Relaxed surfaces of MgZrO3 (R-3)

Miller indices refer to the conventional cell with roughly a = 5.3 Å, c = 14.2 Å. A slab's termination, or an adsorbate's site, needn't be the most stable one. Unless it was free, the lattice is the bulk crystal's, which may come from another functional.

A (0001) slab with H2O added as an adsorbate (2 H, 12 Mg, 37 O and 12 Zr atoms), relaxed in r2SCAN with the first 18 atoms held:
63
Lattice="0 9.2407 0 -8.0027 4.6203 0 0 0 23.821" pbc="T T F"
Mg -0.003 0.004 6.888
Mg -2.671 4.624 6.894
Mg -5.338 9.243 6.898
O -1.022 1.572 7.16
O -3.523 2.958 7.157
O -6.136 4.72 7.154
O -0.801 4.72 7.155
O -3.689 6.194 7.159
O -6.191 7.577 7.156
O -0.855 7.579 7.157
O -3.467 9.341 7.155
O -6.357 10.813 7.159
Zr -5.34 3.084 7.977
Zr -0.004 3.084 7.978
Zr -2.671 7.705 7.978
Zr -5.339 6.165 8.55
Zr -2.671 1.544 8.55
Zr -0.004 6.164 8.55
O -1.634 3.073 9.446
O -7.185 6.292 9.448
O -1.849 6.3 9.444
O -4.301 7.698 9.443
O -7.204 9.118 9.449
O -4.52 10.914 9.448
O -6.968 12.317 9.448
O -4.537 4.497 9.452
O -1.867 9.118 9.453
Mg -0.004 0.008 10.372
Mg -2.667 4.624 10.38
Mg -5.34 9.242 10.392
Mg -2.668 7.717 10.932
Mg -5.344 12.309 10.934
Mg -0.017 3.08 10.963
O -1.076 4.65 11.846
O -3.489 6.027 11.84
O -6.135 7.811 11.849
O -0.833 1.394 11.886
O -3.485 3.194 11.88
O -6.394 4.641 11.873
O -0.808 7.831 11.878
O -3.721 9.246 11.883
O -6.173 10.639 11.878
Zr -5.296 6.154 12.705
Zr -0.013 6.132 12.78
Zr -2.693 10.771 12.802
Zr -2.661 4.595 13.343
Zr -0.044 9.215 13.309
Zr -5.379 9.207 13.352
O -4.505 4.738 14.131
O -4.553 7.568 14.147
O -7.203 9.341 14.132
O -1.867 2.984 14.168
O -1.673 6.127 14.165
O -6.98 6.157 14.221
O -1.831 9.337 14.166
O -4.347 10.722 14.169
O -7.218 12.238 14.156
Mg -5.346 12.307 14.441
Mg -2.695 7.685 14.502
Mg -0.092 3.185 14.939
H -6.794 6.206 15.223
O -7.408 6.983 16.489
H -7.023 7.242 17.321

A (0001) slab with H2O added as an adsorbate (2 H, 12 Mg, 37 O and 12 Zr atoms), relaxed in r2SCAN with the first 18 atoms held:
63
Lattice="0 9.2407 0 -8.0027 4.6203 0 0 0 23.821" pbc="T T F"
Mg -0.003 0.004 6.888
Mg -2.671 4.624 6.894
Mg -5.338 9.243 6.898
O -1.022 1.572 7.16
O -3.523 2.958 7.157
O -6.136 4.72 7.154
O -0.801 4.72 7.155
O -3.689 6.194 7.159
O -6.191 7.577 7.156
O -0.855 7.579 7.157
O -3.467 9.341 7.155
O -6.357 10.813 7.159
Zr -5.34 3.084 7.977
Zr -0.004 3.084 7.978
Zr -2.671 7.705 7.978
Zr -5.339 6.165 8.55
Zr -2.671 1.544 8.55
Zr -0.004 6.164 8.55
O -1.636 3.077 9.445
O -7.184 6.293 9.448
O -1.852 6.296 9.447
O -4.3 7.698 9.443
O -7.202 9.119 9.448
O -1.872 9.116 9.447
O -6.967 12.318 9.443
O -4.53 4.499 9.454
O -4.517 10.913 9.454
Mg -2.666 4.628 10.398
Mg -5.342 9.236 10.381
Mg -0.013 9.244 10.383
Mg -5.335 3.081 10.925
Mg -2.671 7.707 10.926
Mg -0.011 3.078 10.956
O -6.113 7.827 11.845
O -0.85 1.39 11.852
O -3.486 3.212 11.903
O -6.37 4.622 11.875
O -1.067 4.645 11.853
O -3.485 6.064 11.91
O -0.818 7.833 11.864
O -3.696 9.227 11.917
O -6.162 10.655 11.865
Zr -2.667 1.545 12.801
Zr -5.352 6.152 12.765
Zr -0.016 6.161 12.759
Zr -5.368 9.247 13.325
Zr -0.019 9.245 13.335
Zr -2.649 4.612 13.364
O -7.005 6.142 14.109
O -7.19 9.358 14.119
O -1.826 2.987 14.185
O -4.477 4.763 14.176
O -1.657 6.147 14.162
O -1.827 9.367 14.177
O -4.339 10.745 14.171
O -7.215 12.228 14.151
O -4.624 7.616 14.266
Mg -2.72 7.704 14.326
Mg -5.343 3.094 14.368
Mg -7.973 7.695 14.719
H -5.903 7.339 15.83
O -6.667 7.621 16.38
H -6.424 8.497 16.696

A (0001) slab with NH3 added as an adsorbate (3 H, 12 Mg, 1 N, 36 O and 12 Zr atoms), relaxed in r2SCAN with the first 18 atoms held:
64
Lattice="0 9.2407 0 -8.0027 4.6203 0 0 0 23.821" pbc="T T F"
Mg -0.003 0.004 6.888
Mg -2.671 4.624 6.894
Mg -5.338 9.243 6.898
O -1.022 1.572 7.16
O -3.523 2.958 7.157
O -6.136 4.72 7.154
O -0.801 4.72 7.155
O -3.689 6.194 7.159
O -6.191 7.577 7.156
O -0.855 7.579 7.157
O -3.467 9.341 7.155
O -6.357 10.813 7.159
Zr -5.34 3.084 7.977
Zr -0.004 3.084 7.978
Zr -2.671 7.705 7.978
Zr -5.339 6.165 8.55
Zr -2.671 1.544 8.55
Zr -0.004 6.164 8.55
O -1.631 3.077 9.442
O -4.533 4.5 9.448
O -7.186 6.297 9.446
O -4.303 7.699 9.448
O -7.203 9.116 9.446
O -4.516 10.911 9.448
O -6.971 12.317 9.445
O -1.851 6.292 9.453
O -1.866 9.118 9.454
Mg -8.001 4.63 10.393
Mg -2.67 4.615 10.394
Mg -5.349 9.246 10.395
Mg -0.005 3.082 10.919
Mg -2.672 7.703 10.917
Mg -5.341 12.323 10.954
O -0.815 1.437 11.898
O -3.457 3.213 11.851
O -6.394 4.646 11.854
O -1.028 4.604 11.903
O -3.485 6.05 11.892
O -6.174 7.827 11.897
O -0.831 7.828 11.891
O -3.701 9.231 11.897
O -6.17 10.631 11.851
Zr -2.677 1.546 12.779
Zr -5.345 6.156 12.779
Zr -0.001 6.161 12.779
Zr -2.69 4.613 13.351
Zr -5.341 9.261 13.351
Zr -7.993 13.853 13.35
O -4.328 10.775 14.147
O -1.896 2.983 14.184
Mg -0.008 3.082 14.223
O -4.507 4.734 14.15
O -6.98 6.119 14.178
O -1.654 6.118 14.164
O -4.559 7.612 14.17
Mg -2.676 7.702 14.249
O -7.151 9.385 14.182
O -1.811 9.377 14.168
O -7.191 12.219 14.152
Mg -5.342 12.323 14.676
N -5.347 12.292 16.819
H -5.361 3.986 17.208
H -6.163 11.799 17.166
H -4.525 11.819 17.176

A (0001) slab (12 Mg, 36 O and 12 Zr atoms), relaxed in r2SCAN with the first 18 atoms held:
60
Lattice="0 9.2407 0 -8.0027 4.6203 0 0 0 23.821" pbc="T T F"
Mg -0.003 0.004 6.888
Mg -2.671 4.624 6.894
Mg -5.338 9.243 6.898
O -1.022 1.572 7.16
O -3.523 2.958 7.157
O -6.136 4.72 7.154
O -0.801 4.72 7.155
O -3.689 6.194 7.159
O -6.191 7.577 7.156
O -0.855 7.579 7.157
O -3.467 9.341 7.155
O -6.357 10.813 7.159
Zr -5.34 3.084 7.977
Zr -0.004 3.084 7.978
Zr -2.671 7.705 7.978
Zr -5.339 6.165 8.55
Zr -2.671 1.544 8.55
Zr -0.004 6.164 8.55
O -1.633 3.077 9.446
O -4.535 4.497 9.449
O -7.185 6.295 9.449
O -1.85 6.294 9.45
O -4.301 7.697 9.445
O -7.201 9.118 9.449
O -4.518 10.914 9.449
O -6.968 12.317 9.446
O -1.868 9.118 9.452
Mg -0.005 0.004 10.389
Mg -2.673 4.624 10.389
Mg -5.34 9.243 10.39
Mg -0.004 3.083 10.932
Mg -2.672 7.702 10.933
Mg -5.341 12.323 10.932
O -0.828 1.412 11.875
O -3.479 3.207 11.876
O -6.379 4.629 11.88
O -1.043 4.629 11.879
O -3.495 6.031 11.875
O -6.145 7.829 11.874
O -0.811 7.828 11.877
O -3.712 9.249 11.88
O -6.163 10.653 11.878
Zr -5.342 6.163 12.774
Zr -0.007 6.16 12.776
Zr -2.672 10.782 12.774
Zr -2.676 4.622 13.347
Zr -5.34 9.243 13.348
Zr -0.005 9.241 13.347
O -1.879 2.986 14.17
O -4.491 4.748 14.168
O -6.991 6.134 14.163
O -1.656 6.132 14.166
O -4.544 7.606 14.169
O -7.157 9.368 14.168
O -1.821 9.37 14.168
O -4.322 10.752 14.167
O -7.214 12.226 14.172
Mg -0.009 3.083 14.426
Mg -2.673 7.703 14.426
Mg -5.342 12.321 14.424
